Relaxed point defects in LiGaSn (F-43m)

Each is one defect in a periodic cell, named by the atoms that it adds and removes. Nearby atoms may have rearranged, and its site needn't be the most stable one. Unless it was free, the lattice is the bulk crystal's, which may come from another functional.

One interstitial H atom (Ga4HLi4Sn4), relaxed in r2SCAN with the lattice free:
13
Lattice="-0.0022 -0.0009 -6.094 6.5615 0.249 0.0011 -0.2501 -6.5615 -0.0024" pbc="T T T"
Li 3.085 -3.061 -6.076
Li 0.025 0 -6.076
H 1.553 -1.533 -6.017
Ga 1.428 -4.817 -4.61
Ga 4.831 -1.409 -4.608
Sn 6.279 -6.264 -3.109
Sn 3.134 -3.119 -3.108
Li 2.993 -6.405 -3.004
Li 6.417 -2.982 -3.009
Ga 4.706 -4.692 -1.552
Ga 1.539 -1.547 -1.576
Sn 3.113 -6.286 -0.086
Sn 6.298 -3.101 -0.081
